Relaxed point defects in Ca4TeS3 (C2/m)

Each is one defect in a periodic cell, named by the atoms that it adds and removes. Nearby atoms may have rearranged, and its site needn't be the most stable one. Unless it was free, the lattice is the bulk crystal's, which may come from another functional.

One S vacancy (Ca24S17Te6, charge +2), relaxed in r2SCAN+rVV10:
47
Lattice="5.5937 -6.1898 7.0739 5.5937 6.1898 7.0739 -8.0988 -6.1898 7.0876" pbc="T T T"
Ca 1.422 -0.179 2.723
S -0.629 -2.02 3.538
S 2.504 -4.127 5.201
S 2.534 0.006 5.265
Ca 0.765 -2.043 6.05
Te -1.222 -4.128 7.086
Te 5.558 2.06 7.065
Te 5.549 -6.143 7.166
Te 5.549 -2.115 7.167
Ca 3.344 -4.129 7.798
Ca -3.249 -6.191 8.059
Ca -3.25 -2.066 8.059
Ca 3.572 -0.023 8.099
Ca 3.572 4.144 8.1
S 1.803 -6.185 8.886
S -5.072 -4.129 8.898
S 1.804 -2.072 8.884
S 1.832 2.061 8.95
Ca -0.053 -8.268 9.843
Ca 7.015 -1.886 9.797
Ca -0.053 0.011 9.844
Ca 6.825 2.062 9.805
Ca -0.02 -4.127 9.868
S -1.881 -6.212 10.618
S -1.882 -2.044 10.619
S 4.965 -0.046 10.612
Ca -3.709 -8.267 11.394
Ca 2.916 -6.369 11.428
Ca -3.742 -4.129 11.371
Ca 2.914 -1.887 11.427
Ca 3.106 2.062 11.419
S 1.312 -4.128 12.34
S 8.128 -2.072 12.339
S 1.234 -8.283 12.387
S 1.234 0.028 12.387
Ca 6.358 -0.023 13.125
Ca -0.499 -10.318 13.201
Ca -0.513 -6.19 13.179
Ca -0.512 -2.067 13.179
Ca 6.588 -4.128 13.427
Te 4.381 -6.14 14.058
Te 4.381 -2.117 14.058
Ca 2.33 -4.129 15.112
S 0.597 -6.162 15.925
S 0.598 -2.094 15.925
S 3.713 -4.128 17.693
Ca 1.885 -6.178 18.469

One S vacancy (Ca24S17Te6, charge +1, atomic moments summing to 0.2 μB), relaxed in r2SCAN+rVV10:
47
Lattice="5.5937 -6.1898 7.0739 5.5937 6.1898 7.0739 -8.0988 -6.1898 7.0876" pbc="T T T"
Ca 1.328 -0.083 2.759
S -0.629 -2.044 3.538
S 2.524 -4.128 5.252
S 2.543 -0.001 5.278
Ca 0.77 -2.052 6.071
Te 5.574 -6.159 7.123
Te -1.243 -4.129 7.081
Te 5.577 -2.095 7.124
Te 5.58 2.06 7.07
Ca 3.435 -4.128 7.917
Ca -3.271 -6.193 8.062
Ca -3.271 -2.063 8.062
Ca 3.567 -0.014 8.078
Ca 3.567 4.137 8.079
S 1.794 -6.191 8.872
S -5.054 -4.129 8.884
S 1.794 -2.065 8.871
S 1.813 2.061 8.899
Ca -0.037 -8.259 9.844
Ca 6.921 -1.984 9.833
Ca -0.037 0.003 9.845
Ca 6.825 2.062 9.834
Ca -0.019 -4.127 9.863
S -1.88 -6.203 10.619
S -1.881 -2.053 10.619
S 4.965 -0.022 10.612
Ca -3.725 -8.259 11.393
Ca 3.01 -6.272 11.391
Ca -3.743 -4.129 11.376
Ca 3.008 -1.984 11.39
Ca 3.106 2.061 11.391
S 1.271 -8.259 12.364
S 1.293 -4.127 12.354
S 8.137 -2.065 12.352
S 1.271 0.003 12.364
Ca 6.363 -0.014 13.145
Ca -0.472 -10.318 13.183
Ca -0.49 -6.193 13.176
Ca -0.491 -2.062 13.177
Ca 6.495 -4.128 13.308
Te 4.355 -6.16 14.102
Te 4.352 -2.096 14.1
Ca 2.304 -4.129 15.129
S 0.561 -6.188 15.948
S 0.561 -2.07 15.948
S 3.713 -4.128 17.693
Ca 1.869 -6.187 18.467

One Te vacancy (Ca24S18Te5, charge +2), relaxed in r2SCAN+rVV10:
47
Lattice="5.5937 -6.1898 7.0739 5.5937 6.1898 7.0739 -8.0988 -6.1898 7.0876" pbc="T T T"
Ca 1.292 0.002 2.851
S -0.606 -2.026 3.453
S 2.589 -4.162 5.31
S 2.555 0 5.286
Ca 0.781 -2.054 6.098
Te -1.254 -4.112 7.072
Ca -3.287 -2.057 8.05
Ca -3.277 -6.188 8.056
Ca 3.451 -4.043 8.09
Ca 3.575 0 8.053
Ca 3.456 4.047 8.089
S 1.859 -6.19 8.829
S -5.096 -4.164 8.835
S 1.785 -2.038 8.88
S 1.788 2.043 8.88
Ca -0.027 -8.247 9.845
Ca -0.026 -4.129 9.844
Ca 6.832 -2.063 9.844
Ca 6.835 2.067 9.843
Ca -0.032 0.003 9.852
S 4.987 -4.162 10.527
S -1.88 -6.188 10.621
S 4.968 0.003 10.599
S -1.898 -2.024 10.691
Ca -3.742 -8.255 11.374
Ca 3.121 -6.189 11.364
Ca -3.746 -4.122 11.375
Ca 3.114 -2.059 11.372
Ca 3.112 2.059 11.374
S 1.301 -8.227 12.338
S 1.302 -4.148 12.337
S 8.182 -2.023 12.384
S 1.228 0.001 12.389
Ca -0.365 -10.232 13.129
Ca -0.365 -2.144 13.131
Ca -0.486 -6.188 13.167
Ca 6.378 -4.133 13.171
Ca 6.365 0.003 13.165
Te 4.338 -6.187 14.147
Te 4.34 -2.076 14.145
Te -2.506 -8.343 14.152
Te -2.506 -4.035 14.152
Ca 2.305 -4.132 15.125
S 0.535 -6.19 15.931
S 0.5 -2.022 15.91
S 3.695 -4.164 17.765
Ca 1.794 -6.188 18.367

One Te vacancy (Ca24S18Te5, charge +1, atomic moments summing to 0.2 μB), relaxed in r2SCAN+rVV10:
47
Lattice="5.5937 -6.1898 7.0739 5.5937 6.1898 7.0739 -8.0988 -6.1898 7.0876" pbc="T T T"
Ca 1.231 0.002 2.723
S -0.617 -2.036 3.486
S 2.528 0.002 5.239
S 2.574 -4.146 5.3
Ca 0.789 -2.058 6.091
Te -1.253 -4.115 7.073
Ca 3.555 -4.138 8.05
Ca 3.561 0.001 8.048
Ca 3.555 4.141 8.049
Ca -3.281 -6.188 8.055
Ca -3.295 -2.058 8.055
S -5.08 -4.146 8.845
S 1.833 -6.188 8.85
S 1.818 -2.078 8.858
S 1.818 2.081 8.858
Ca -0.015 -8.253 9.849
Ca -0.015 -4.123 9.849
Ca 6.835 -2.055 9.85
Ca -0.005 0.002 9.839
Ca 6.836 2.059 9.85
S -1.876 -6.188 10.616
S 4.976 -4.152 10.56
S 4.964 0.002 10.603
S -1.888 -2.035 10.659
Ca -3.748 -8.246 11.368
Ca 3.093 -6.189 11.379
Ca -3.748 -4.132 11.369
Ca 3.103 -2.064 11.369
Ca 3.103 2.066 11.37
S 1.27 -8.268 12.36
S 1.27 -4.109 12.361
S 8.167 -2.041 12.373
S 1.255 0.001 12.368
Ca -0.467 -10.329 13.169
Ca -0.472 -6.188 13.171
Ca 6.383 -4.129 13.165
Ca -0.467 -2.049 13.169
Ca 6.37 0.002 13.165
Te 4.34 -6.188 14.147
Te 4.341 -2.07 14.146
Te -2.505 -8.3 14.152
Te -2.506 -4.077 14.153
Ca 2.299 -4.128 15.129
S 0.514 -2.04 15.918
S 0.56 -6.188 15.98
S 3.705 -4.152 17.732
Ca 1.857 -6.189 18.496

One Ca vacancy (Ca23S18Te6, charge -2), relaxed in r2SCAN+rVV10:
47
Lattice="5.5937 -6.1898 7.0739 5.5937 6.1898 7.0739 -8.0988 -6.1898 7.0876" pbc="T T T"
Ca 1.326 -0.001 2.733
S -0.641 -2.061 3.527
S 2.542 -4.141 5.289
S 2.52 -0.002 5.28
Ca 0.741 -2.111 6.097
Te -1.307 -4.208 7.097
Ca 3.561 -0.002 8.031
Ca 3.558 -4.126 8.052
Ca -3.278 -2.131 8.073
Ca 3.559 4.12 8.052
S 1.815 -2.073 8.848
S 1.815 2.068 8.848
S 1.822 -6.193 8.87
S -5.113 -4.043 8.921
Ca -0.045 -8.229 9.846
Ca -0.047 -4.155 9.844
Ca 6.841 -2.07 9.839
Ca -0.025 -0.004 9.817
Ca 6.844 2.067 9.837
S 4.954 -4.136 10.601
S -1.876 -2.067 10.625
S 4.966 0 10.584
S -1.76 -6.192 10.769
Ca -3.707 -8.196 11.307
Ca -3.709 -4.187 11.309
Ca 3.104 -6.193 11.365
Ca 3.089 -2.037 11.403
Ca 3.087 2.031 11.404
S 1.257 -0.003 12.204
S 1.3 -8.266 12.362
S 1.301 -4.117 12.359
S 8.137 -2.052 12.36
Ca -0.37 -10.368 13.245
Ca -0.44 -6.191 13.209
Ca 6.338 -4.082 13.171
Ca -0.369 -2.017 13.247
Ca 6.346 -0.002 13.176
Te -2.506 -8.274 14.135
Te 4.317 -6.189 14.135
Te -2.505 -4.111 14.135
Te 4.287 -1.988 14.176
Te -2.499 -0.001 14.155
Ca 2.313 -4.064 15.149
S 0.577 -6.194 15.956
S 0.483 -2.149 15.995
S 3.719 -4.127 17.697
Ca 1.854 -6.192 18.456

One interstitial Ca atom (Ca25S18Te6, charge +2), loosely relaxed in r2SCAN+rVV10:
49
Lattice="5.5937 -6.1898 7.0739 5.5937 6.1898 7.0739 -8.0988 -6.1898 7.0876" pbc="T T T"
Ca 1.314 -0.471 2.954
S -0.679 -2.131 3.571
S 2.52 -4.126 5.249
S 2.56 -0.041 5.32
Ca 0.74 -2.074 6.15
Te -1.276 -4.128 7.084
Te 5.581 -1.968 7.058
Te 5.591 2.066 7.093
Ca 3.284 -4.126 7.914
Ca -3.246 -6.234 8.039
Ca -3.248 -2.02 8.04
Ca 3.503 0.044 8.084
Ca 3.503 4.084 8.083
Ca 6.35 -4.126 8.669
S 1.779 -6.196 8.867
S -4.839 -4.129 8.905
S 1.779 -2.055 8.866
S 1.768 2.065 8.885
Ca -0.024 -8.218 9.806
Ca -0.024 -0.032 9.806
Ca 6.818 2.065 9.837
Ca -0.063 -4.126 9.859
Ca 6.9 -1.591 10.031
S -1.888 -6.204 10.63
S -1.888 -2.047 10.63
S 4.913 0.073 10.646
S 4.905 -4.121 10.736
Ca -3.712 -8.275 11.354
Ca 3.061 -6.207 11.379
Ca -3.715 -4.126 11.431
Ca 3.058 -2.042 11.379
Ca 3.058 2.066 11.401
S 1.272 -8.231 12.335
S 1.295 -4.125 12.329
S 1.271 -0.018 12.335
S 8.154 -2.02 12.394
Ca -0.411 -10.314 12.876
Ca -0.443 -6.143 13.132
Ca -0.442 -2.107 13.132
Ca 6.41 -4.126 13.195
Ca 6.335 0.013 13.226
Te 4.348 -6.177 14.117
Te 4.349 -2.077 14.118
Te -2.517 -0.094 14.145
Ca 2.339 -4.128 15.076
S 0.584 -6.129 15.934
S 0.586 -2.125 15.932
S 3.707 -4.126 17.643
Ca 1.882 -6.168 18.428

S in place of one Ca atom (Ca23S19Te6, charge -2), loosely relaxed in r2SCAN+rVV10:
48
Lattice="5.5937 -6.1898 7.0739 5.5937 6.1898 7.0739 -8.0988 -6.1898 7.0876" pbc="T T T"
Te 0.031 0.024 0.113
S -0.787 -2.226 3.486
S 1.611 0.412 4.246
S 2.54 -4.141 5.213
S 3.063 -0.36 5.572
Ca 0.788 -1.962 5.799
Te -1.215 0.002 7.039
Te -1.207 -4.094 7.057
Ca -3.246 -2.019 8.035
Ca -3.383 -6.157 8.067
Ca 3.547 -4.105 8.053
Ca 3.585 4.136 8.056
Ca 3.593 0.008 8.262
S -4.943 -3.972 8.724
S 1.787 -6.188 8.842
S 1.77 2.056 8.844
S 1.768 -2.048 8.882
Ca 0.006 -8.252 9.836
Ca -0.029 -4.116 9.847
Ca 6.832 -2.176 9.819
Ca -0.017 -0.044 9.836
Ca 6.834 2.108 9.781
S -1.881 -6.204 10.576
S 4.767 -3.948 10.58
S -1.892 -2.087 10.622
S 4.99 -0.008 10.654
Ca -3.656 -8.414 11.237
Ca 3.197 -6.181 11.289
Ca -3.924 -4.245 11.314
Ca 3.029 -2.041 11.396
Ca 3.055 2.055 11.397
S 1.271 -8.229 12.327
S 1.256 -4.144 12.347
S 8.118 -2.06 12.35
S 1.245 0.008 12.361
Ca 6.284 -4.036 13.129
Ca 6.391 0.023 13.145
Ca -0.484 -10.314 13.214
Ca -0.473 -6.193 13.157
Ca -0.504 -2.053 13.233
Te -2.525 -8.23 14.132
Te -2.542 -4.145 14.102
Te 4.304 -1.995 14.167
Ca 2.313 -4.168 15.072
S 0.553 -6.197 15.944
S 0.634 -2.184 15.869
S 3.774 -4.193 17.657
Ca 1.869 -6.233 18.509

S in place of one Ca atom (Ca23S19Te6, charge -4), relaxed in r2SCAN+rVV10:
48
Lattice="5.5937 -6.1898 7.0739 5.5937 6.1898 7.0739 -8.0988 -6.1898 7.0876" pbc="T T T"
S -0.763 -2.219 3.459
S 1.485 0.952 3.652
S 2.517 -4.135 5.183
Ca 0.793 -1.903 5.745
S 2.949 -0.351 5.898
Ca 1.015 1.882 6.061
Te -1.125 -4.087 7.061
Te 5.592 -6.123 7.176
Ca -3.255 -6.214 8.041
Ca 3.416 -4.031 7.955
Ca -3.159 -1.963 8.032
Ca 3.591 4.146 8.037
Ca 3.67 -0.073 8.349
S -4.69 -3.99 8.559
S 1.746 -6.209 8.82
S 1.656 -1.992 8.921
S 1.816 2.047 8.919
Ca 0.005 -8.263 9.828
Ca -0.039 0.006 9.834
Ca 6.846 2.064 9.756
Ca -0.039 -4.083 9.892
Ca 6.774 -2.739 9.901
S 4.31 -3.886 10.444
S -1.866 -6.233 10.6
S -1.867 -2.034 10.633
S 5.001 -0.001 10.731
Ca 3.189 -6.168 11.245
Ca -4.075 -4.459 11.307
Ca -3.739 -8.282 11.405
Ca 2.925 -1.972 11.44
Ca 3.099 2.06 11.422
S 1.299 -8.204 12.303
S 1.185 -4.11 12.41
S 8.167 -2.055 12.381
S 1.232 0.027 12.382
Ca 6.404 -0.037 13.126
Ca -0.434 -10.308 13.229
Ca -0.455 -6.2 13.215
Ca -0.542 -2.022 13.284
Te 4.388 -6.138 14.063
Te -2.553 -4.152 14.093
Te 4.413 -2.13 14.109
Te -2.391 -8.287 14.225
Ca 2.326 -4.143 15.109
S 0.614 -6.176 15.936
S 0.664 -2.158 15.908
S 3.743 -4.131 17.687
Ca 1.857 -6.243 18.5

S in place of one Ca atom (Ca23S19Te6, charge +1, atomic moments summing to 0.6 μB), loosely relaxed in r2SCAN+rVV10:
48
Lattice="5.5937 -6.1898 7.0739 5.5937 6.1898 7.0739 -8.0988 -6.1898 7.0876" pbc="T T T"
Ca 1.329 -0.002 2.707
S -0.671 -2.1 3.583
S 2.543 -0.002 5.25
S 2.491 -4.139 5.29
Ca 0.823 -2.02 6.059
Te 5.575 -6.192 7.078
Te -1.378 -4.145 7.094
Ca 3.56 -4.124 8.039
Ca 3.583 -0.002 8.009
Ca 3.561 4.118 8.038
Ca -3.389 -2.05 8.137
S -2.174 -6.193 8.403
S 1.736 -6.192 8.845
S 1.783 -2.065 8.795
S 1.784 2.061 8.796
S -5.115 -4.037 8.919
Ca 6.774 -2.078 9.822
Ca -0.06 -0.001 9.832
Ca 6.776 2.075 9.821
Ca 0.045 -8.34 9.871
Ca 0.048 -4.037 9.878
S -1.905 -6.178 10.585
S -1.897 -2.077 10.602
S 4.932 -0.001 10.62
S 4.923 -4.097 10.651
Ca -3.827 -8.325 11.343
Ca 3.085 -6.193 11.349
Ca -3.829 -4.055 11.342
Ca 3.024 -2.015 11.306
Ca 3.023 2.011 11.307
S 1.275 -0.001 12.218
S 1.283 -8.259 12.359
S 1.284 -4.123 12.362
S 8.087 -2.054 12.363
Ca 6.416 -4.175 13.131
Ca 6.394 -0.004 13.134
Ca -0.388 -10.376 13.258
Ca -0.375 -6.191 13.306
Ca -0.386 -2.004 13.26
Te -2.5 -8.252 14.075
Te 4.294 -6.197 14.135
Te -2.497 -4.134 14.071
Te 4.227 -2.068 14.151
Ca 2.209 -4.144 15.209
S 0.508 -6.192 15.998
S 0.483 -2.155 15.993
S 3.697 -4.112 17.674
Ca 1.846 -6.191 18.483

S in place of one Ca atom (Ca23S19Te6, charge -1, atomic moments summing to 0.7 μB), loosely relaxed in r2SCAN+rVV10:
48
Lattice="5.5937 -6.1898 7.0739 5.5937 6.1898 7.0739 -8.0988 -6.1898 7.0876" pbc="T T T"
Te 0.04 0.003 0.12
S -0.771 -2.209 3.522
S 1.335 0.036 4.118
S 2.537 -4.101 5.239
S 2.95 -0.03 5.411
Ca 0.738 -2.057 5.991
Te 5.542 -2.022 7.02
Te 5.547 2.027 7.021
Te -1.245 -4.143 7.079
Te -1.226 0.001 7.067
Ca 3.571 -4.134 8.046
Ca -3.271 -2.031 8.02
Ca 3.575 4.135 8.049
Ca -3.381 -6.188 8.069
Ca 3.579 0.002 8.25
S 1.8 -6.191 8.845
S -4.968 -4.003 8.794
S 1.787 -2.055 8.856
S 1.788 2.056 8.855
Ca 0.009 -8.254 9.837
Ca 0.007 -4.126 9.836
Ca 6.842 -2.118 9.796
Ca -0.007 -0.002 9.849
Ca 6.843 2.119 9.795
S -1.857 -6.189 10.578
S 4.816 -3.976 10.591
S -1.843 -2.045 10.609
S 4.986 0.001 10.645
Ca -3.681 -8.339 11.248
Ca 3.164 -6.19 11.322
Ca -3.695 -4.057 11.254
Ca 3.049 -2.038 11.409
Ca 3.052 2.04 11.408
S 1.272 -8.242 12.342
S 1.271 -4.135 12.343
S 8.129 -2.093 12.317
S 1.254 0.002 12.367
Ca 6.321 -4.121 13.072
Ca 6.397 0.001 13.148
Ca -0.492 -10.321 13.23
Ca -0.461 -6.19 13.155
Ca -0.493 -2.054 13.23
Te 4.346 -2.042 14.158
Ca 2.32 -4.159 15.091
S 0.626 -2.185 15.873
S 0.554 -6.191 15.951
S 3.757 -4.152 17.679
Ca 1.881 -6.192 18.511

S in place of one Ca atom (Ca23S19Te6, charge -3, atomic moments summing to 0.6 μB), loosely relaxed in r2SCAN+rVV10:
48
Lattice="5.5937 -6.1898 7.0739 5.5937 6.1898 7.0739 -8.0988 -6.1898 7.0876" pbc="T T T"
S -0.756 -2.223 3.49
S 1.395 0.836 3.822
S 2.527 -4.128 5.203
S 2.921 -0.244 5.711
Ca 0.79 -1.937 5.812
Te -1.166 -4.101 7.063
Te 5.622 -6.145 7.181
Ca 3.463 -4.083 7.971
Ca -3.192 -1.986 8.032
Ca -3.293 -6.209 8.05
Ca 3.61 4.147 8.063
Ca 3.65 -0.053 8.259
S -4.781 -3.997 8.616
S 1.762 -6.209 8.828
S 1.708 -2.019 8.875
S 1.813 2.046 8.904
Ca -0.001 -8.256 9.837
Ca -0.031 -0.017 9.837
Ca 6.844 2.074 9.772
Ca -0.034 -4.105 9.873
Ca 6.817 -2.608 9.903
S 4.469 -3.922 10.464
S -1.879 -6.213 10.6
S -1.876 -2.061 10.63
S 4.999 -0.026 10.677
Ca 3.186 -6.182 11.27
Ca -4.007 -4.336 11.306
Ca -3.722 -8.297 11.365
Ca 2.973 -1.995 11.407
Ca 3.099 2.042 11.409
S 1.294 -8.219 12.313
S 1.225 -4.13 12.377
S 8.159 -2.048 12.382
S 1.244 0.014 12.37
Ca 6.393 -0.015 13.118
Ca -0.452 -10.312 13.208
Ca -0.455 -6.202 13.204
Ca 6.515 -4.196 13.217
Ca -0.511 -2.042 13.263
Te 4.382 -6.153 14.088
Te -2.537 -4.146 14.096
Te 4.379 -2.092 14.123
Te -2.432 -8.279 14.206
Ca 2.315 -4.151 15.11
S 0.59 -6.197 15.947
S 0.65 -2.161 15.906
S 3.748 -4.145 17.681
Ca 1.866 -6.231 18.505

Te in place of one Ca atom (Ca23S18Te7, charge -4), loosely relaxed in r2SCAN+rVV10:
48
Lattice="5.5937 -6.1898 7.0739 5.5937 6.1898 7.0739 -8.0988 -6.1898 7.0876" pbc="T T T"
Te 1.614 -0.318 3.317
S -1.082 -2.307 3.513
S 2.53 -4.11 5.224
Ca 0.924 -1.913 5.917
S 2.912 0.089 6.084
Te -1.167 -0.052 6.987
Te -1.184 -4.113 7.077
Ca 3.538 -4.104 8.031
Ca -3.22 -2.006 8.011
Ca 3.471 4.037 8.034
Ca -3.352 -6.188 8.081
Ca 3.664 0.014 8.487
S -4.907 -3.911 8.666
S 1.77 -6.198 8.837
S 1.757 -2.064 8.95
S 1.718 2.013 8.996
Ca 6.833 -2.105 9.772
Ca -0.048 -0.019 9.846
Ca 6.849 2.663 9.803
Ca -0.036 -8.301 9.879
Ca -0.03 -4.123 9.857
S 4.723 -3.907 10.523
S -1.891 -6.196 10.605
S -1.887 -2.087 10.6
S 5.026 -0.016 10.796
Ca -3.951 -8.06 11.346
Ca 3.187 -6.191 11.261
Ca -3.979 -4.354 11.335
Ca 3.041 -2.047 11.466
Ca 2.961 1.98 11.494
S 1.274 -4.195 12.315
S 8.106 -2.127 12.266
S 1.217 -8.236 12.369
S 1.204 -0.033 12.395
Ca 6.419 -4.354 12.775
Ca -0.54 -10.337 13.232
Ca -0.477 -6.19 13.217
Ca -0.51 -2.091 13.193
Ca 6.422 -0.007 13.154
Te -2.527 -8.251 14.13
Te 4.458 -2.124 14.142
Te 11.09 -0.033 14.109
Te -2.483 -4.126 14.178
Ca 2.456 -4.275 15.063
S 0.883 -2.315 15.592
S 0.583 -6.198 15.913
S 3.705 -4.155 17.684
Ca 1.823 -6.195 18.417

Ca in place of one S atom (Ca25S17Te6, charge +2), loosely relaxed in r2SCAN+rVV10:
48
Lattice="5.5937 -6.1898 7.0739 5.5937 6.1898 7.0739 -8.0988 -6.1898 7.0876" pbc="T T T"
Ca 1.168 0.002 2.761
S -0.656 -2.077 3.526
S 2.507 -4.157 5.255
Ca 3.915 -0.001 5.425
Ca 0.744 -2.098 6.076
Te 5.456 -2.048 7.004
Te -1.214 0.002 7.043
Te 5.452 2.047 7.001
Te -1.284 -4.133 7.137
Ca -3.307 -2.003 7.938
Ca -3.379 -6.19 8.057
Ca 3.508 -4.155 8.08
Ca 3.509 4.156 8.081
Ca 3.554 0 8.558
S -5.107 -4.065 8.827
S 1.751 -6.19 8.908
S 1.807 -2.093 8.909
S 1.807 2.093 8.907
Ca 6.778 -2.058 9.83
Ca 0.065 0.001 9.804
Ca 6.777 2.058 9.829
Ca -0.005 -8.269 9.853
Ca -0.006 -4.11 9.855
S -1.784 -1.932 10.543
S 4.937 -4.112 10.599
S -2.121 -6.192 10.695
S 4.994 0 10.766
Ca -3.667 -8.765 11.12
Ca -3.669 -3.613 11.12
Ca 3.095 -6.191 11.378
Ca 3.065 -2.116 11.462
Ca 3.065 2.117 11.462
S 8.101 -2.031 12.329
S 1.229 -8.234 12.355
S 1.23 -4.145 12.356
S 1.279 0.001 12.368
Ca 6.337 -4.088 13.15
Ca -0.482 -10.336 13.159
Ca -0.48 -6.189 13.191
Ca -0.483 -2.043 13.16
Ca 6.366 0.001 13.24
Te 11.15 0.002 14.124
Te 4.307 -2.053 14.21
Ca 2.286 -4.186 15.011
S 0.501 -6.189 15.921
S 0.488 -2.124 15.903
S 3.809 -4.257 17.617
Ca 1.819 -6.189 18.43

Ca in place of one S atom (Ca25S17Te6, charge +4), loosely relaxed in r2SCAN+rVV10:
48
Lattice="5.5937 -6.1898 7.0739 5.5937 6.1898 7.0739 -8.0988 -6.1898 7.0876" pbc="T T T"
Ca 1.564 -0.59 2.805
S -0.662 -2.025 3.563
S 2.46 -4.126 5.099
S 2.518 -0.02 5.286
Ca 0.71 -2.045 6.062
Te -1.245 -4.126 7.132
Te 5.509 2.063 7.071
Te 5.508 -6.137 7.281
Te 5.505 -2.124 7.287
Ca 3.053 -4.127 7.655
Ca -3.235 -6.225 8.066
Ca -3.236 -2.034 8.066
Ca 3.511 -0.001 8.148
Ca 3.51 4.128 8.149
S 1.785 -6.176 8.929
S 1.783 -2.076 8.926
S -5.27 -4.125 9.008
S 1.806 2.063 9.016
Ca 5.79 -4.133 9.446
Ca 6.787 2.061 9.756
Ca -0.069 -8.258 9.863
Ca -0.065 -4.128 9.911
Ca 7.15 -1.48 9.882
Ca -0.066 0.001 9.864
S 4.929 -0.035 10.638
S -1.922 -6.218 10.652
S -1.923 -2.038 10.651
Ca -3.669 -8.301 11.415
Ca -3.777 -4.128 11.405
Ca 2.85 -6.389 11.486
Ca 2.851 -1.867 11.483
Ca 3.064 2.064 11.48
S 1.185 -8.287 12.448
S 1.301 -4.127 12.35
S 8.113 -2.045 12.363
S 1.189 0.031 12.449
Ca 6.305 -0.017 13.135
Ca -0.515 -10.319 13.165
Ca -0.52 -6.155 13.188
Ca -0.519 -2.101 13.185
Ca 6.61 -4.128 13.496
Te 4.41 -2.114 14.045
Te 4.41 -6.139 14.051
Ca 2.435 -4.129 15.063
S 0.703 -6.049 15.878
S 0.705 -2.211 15.876
S 3.726 -4.129 17.741
Ca 1.923 -6.146 18.49

Ca in place of one S atom (Ca25S17Te6, charge +3, atomic moments summing to 0.2 μB), loosely relaxed in r2SCAN+rVV10:
48
Lattice="5.5937 -6.1898 7.0739 5.5937 6.1898 7.0739 -8.0988 -6.1898 7.0876" pbc="T T T"
Ca 1.511 -0.582 2.838
S -0.667 -2.075 3.567
S 2.464 -4.128 5.151
S 2.527 -0.032 5.303
Ca 0.699 -2.05 6.094
Te -1.221 0.02 7.029
Te -1.272 -4.128 7.124
Te 5.531 2.06 7.079
Te 5.532 -6.151 7.254
Te 5.533 -2.104 7.257
Ca 3.083 -4.127 7.734
Ca -3.262 -6.213 8.071
Ca -3.261 -2.043 8.071
Ca 3.505 0.008 8.125
Ca 3.505 4.115 8.125
S 1.754 -6.202 8.905
S 1.753 -2.055 8.905
S -5.212 -4.128 8.983
S 1.784 2.061 8.956
Ca 5.805 -4.128 9.422
Ca 6.786 2.061 9.785
Ca -0.059 -8.254 9.865
Ca -0.071 -4.128 9.902
Ca 7.104 -1.483 9.912
Ca -0.06 -0.002 9.865
S 4.927 0.01 10.642
S -1.923 -6.213 10.658
S -1.922 -2.043 10.657
Ca -3.671 -8.298 11.428
Ca 2.957 -6.274 11.438
Ca -3.777 -4.128 11.416
Ca 2.956 -1.982 11.438
Ca 3.054 2.062 11.45
S 1.231 -8.246 12.413
S 1.274 -4.127 12.362
S 8.121 -2.033 12.377
S 1.23 -0.009 12.413
Ca -0.467 -10.317 13.154
Ca -0.505 -6.16 13.185
Ca -0.506 -2.096 13.184
Ca 6.293 -0.016 13.168
Ca 6.499 -4.128 13.387
Te 4.373 -2.086 14.104
Ca 2.418 -4.128 15.077
S 0.684 -6.057 15.905
S 0.684 -2.199 15.905
S 3.728 -4.128 17.75
Ca 1.922 -6.149 18.501

Ca in place of one S atom (Ca25S17Te6, charge +1, atomic moments summing to 0.3 μB), loosely relaxed in r2SCAN+rVV10:
48
Lattice="5.5937 -6.1898 7.0739 5.5937 6.1898 7.0739 -8.0988 -6.1898 7.0876" pbc="T T T"
Ca 1.194 0.001 2.775
S -0.66 -2.077 3.517
S 2.494 -4.243 5.256
Ca 3.908 0.001 5.371
Ca 0.808 -2.118 6.064
Te 5.464 -2.042 7.012
Te -1.194 0.002 7.033
Te 5.462 2.045 7.012
Te -1.279 -4.118 7.122
Ca -3.294 -2.005 7.953
Ca -3.346 -6.189 8.057
Ca 3.505 -4.155 8.064
Ca 3.504 4.156 8.064
Ca 3.52 -0.001 8.494
S -5.08 -4.065 8.815
S 1.744 -6.189 8.907
S 1.796 -2.102 8.93
S 1.795 2.101 8.927
Ca 6.784 -2.056 9.829
Ca 0.044 0 9.815
Ca 6.784 2.056 9.829
Ca -0.028 -8.26 9.856
Ca -0.029 -4.118 9.856
S 4.934 -4.113 10.592
S -1.805 -1.943 10.562
S -2.073 -6.191 10.673
S 4.969 0 10.728
Ca -3.731 -8.765 11.18
Ca -3.735 -3.612 11.177
Ca 3.102 -6.191 11.371
Ca 3.072 -2.112 11.452
Ca 3.071 2.113 11.451
S 8.087 -1.944 12.33
S 1.231 -8.231 12.358
S 1.231 -4.147 12.358
S 1.276 0.001 12.371
Ca 6.403 -4.071 13.136
Ca -0.491 -10.332 13.17
Ca -0.484 -6.189 13.197
Ca -0.491 -2.047 13.171
Ca 6.333 0.001 13.23
Te 11.159 0 14.142
Te 4.315 -2.069 14.197
Ca 2.299 -4.184 15.027
S 0.516 -6.19 15.922
S 0.516 -2.123 15.892
S 3.788 -4.247 17.635
Ca 1.818 -6.189 18.451
